Relaxed structures: CaPtPdAl2

One point defect at a time was put into CaPtPdAl2: Ca vacancy; Al-on-Pt antisite. The perfect cell has 40 atoms. Its lattice was held, and the atoms relaxed.

CaPtPdAl2 (P4/nmm), relaxed in r2SCAN:
{"group": "P4/nmm", "origin": 2, "cell": {"a": 4.335, "c": 9.98}, "sites": [["Al", "2b", 0.25, 0.75, 0.5], ["Al", "2c", 0.25, 0.25, 0.8769], ["Ca", "2c", 0.25, 0.25, 0.2465], ["Pd", "2a", 0.25, 0.75, 0], ["Pt", "2c", 0.25, 0.25, 0.6312]]}

CaPtPdAl2 (P4/nmm), relaxed in PBEsol:
{"group": "P4/nmm", "origin": 2, "cell": {"a": 4.3, "c": 10.011}, "sites": [["Al", "2b", 0.25, 0.75, 0.5], ["Al", "2c", 0.25, 0.25, 0.8763], ["Ca", "2c", 0.25, 0.25, 0.2464], ["Pd", "2a", 0.25, 0.75, 0], ["Pt", "2c", 0.25, 0.25, 0.6319]]}

A neutral Ca vacancy in CaPtPdAl2 (P4/nmm), 40-atom cell, relaxed in r2SCAN:
{"group": "I4mm", "cell": {"a": 8.671, "c": 19.959}, "sites": [["Al", "2a", 0, 0, 0.4404], ["Al", "2a", 0, 0, 0.9391], ["Al", "4b", 0, 0.5, 0.4377], ["Al", "8c", 0.2445, 0.2445, 0.0625], ["Al", "8d", 0, 0.2439, 0.247], ["Al", "8d", 0, 0.2491, 0.7509], ["Ca", "2a", 0, 0, 0.6227], ["Ca", "4b", 0, 0.5, 0.1234], ["Ca", "8c", 0.2484, 0.2484, 0.3768], ["Pd", "8d", 0, 0.251, 0.5019], ["Pd", "8d", 0, 0.2513, 0.9989], ["Pt", "2a", 0, 0, 0.3166], ["Pt", "2a", 0, 0, 0.8162], ["Pt", "4b", 0, 0.5, 0.3139], ["Pt", "8c", 0.2464, 0.2464, 0.685]]}

A neutral Ca vacancy in CaPtPdAl2 (P4/nmm), 40-atom cell, relaxed in PBEsol:
{"group": "I4mm", "cell": {"a": 8.6, "c": 20.022}, "sites": [["Al", "2a", 0, 0, 0.44], ["Al", "2a", 0, 0, 0.9386], ["Al", "4b", 0, 0.5, 0.4373], ["Al", "8c", 0.2441, 0.2441, 0.0629], ["Al", "8d", 0, 0.2448, 0.2472], ["Al", "8d", 0, 0.2491, 0.7509], ["Ca", "2a", 0, 0, 0.6226], ["Ca", "4b", 0, 0.5, 0.1233], ["Ca", "8c", 0.2485, 0.2485, 0.3768], ["Pd", "8d", 0, 0.2511, 0.5019], ["Pd", "8d", 0, 0.2514, 0.9986], ["Pt", "2a", 0, 0, 0.3169], ["Pt", "2a", 0, 0, 0.8165], ["Pt", "4b", 0, 0.5, 0.3143], ["Pt", "8c", 0.2464, 0.2464, 0.6846]]}

A neutral Al-on-Pt antisite in CaPtPdAl2 (P4/nmm), 40-atom cell, relaxed in r2SCAN:
{"group": "I4mm", "cell": {"a": 8.671, "c": 19.959}, "sites": [["Al", "2a", 0, 0, 0.3225], ["Al", "2a", 0, 0, 0.4511], ["Al", "2a", 0, 0, 0.9388], ["Al", "4b", 0, 0.5, 0.4357], ["Al", "8c", 0.2494, 0.2494, 0.0615], ["Al", "8d", 0, 0.2496, 0.7491], ["Al", "8d", 0, 0.2531, 0.2481], ["Ca", "2a", 0, 0, 0.1221], ["Ca", "2a", 0, 0, 0.6242], ["Ca", "4b", 0, 0.5, 0.124], ["Ca", "8c", 0.2495, 0.2495, 0.8763], ["Pd", "8d", 0, 0.251, 0.9994], ["Pd", "8d", 0, 0.2578, 0.5018], ["Pt", "2a", 0, 0, 0.8154], ["Pt", "4b", 0, 0.5, 0.3141], ["Pt", "8c", 0.2499, 0.2499, 0.1836]]}

A neutral Al-on-Pt antisite in CaPtPdAl2 (P4/nmm), 40-atom cell, relaxed in PBEsol:
{"group": "I4mm", "cell": {"a": 8.6, "c": 20.022}, "sites": [["Al", "2a", 0, 0, 0.3231], ["Al", "2a", 0, 0, 0.4506], ["Al", "2a", 0, 0, 0.9386], ["Al", "4b", 0, 0.5, 0.4351], ["Al", "8c", 0.2494, 0.2494, 0.0618], ["Al", "8d", 0, 0.2494, 0.749], ["Al", "8d", 0, 0.2525, 0.2481], ["Ca", "2a", 0, 0, 0.122], ["Ca", "2a", 0, 0, 0.6238], ["Ca", "4b", 0, 0.5, 0.1241], ["Ca", "8c", 0.2494, 0.2494, 0.8764], ["Pd", "8d", 0, 0.2512, 0.9994], ["Pd", "8d", 0, 0.2581, 0.5017], ["Pt", "2a", 0, 0, 0.816], ["Pt", "4b", 0, 0.5, 0.3143], ["Pt", "8c", 0.25, 0.25, 0.6833]]}
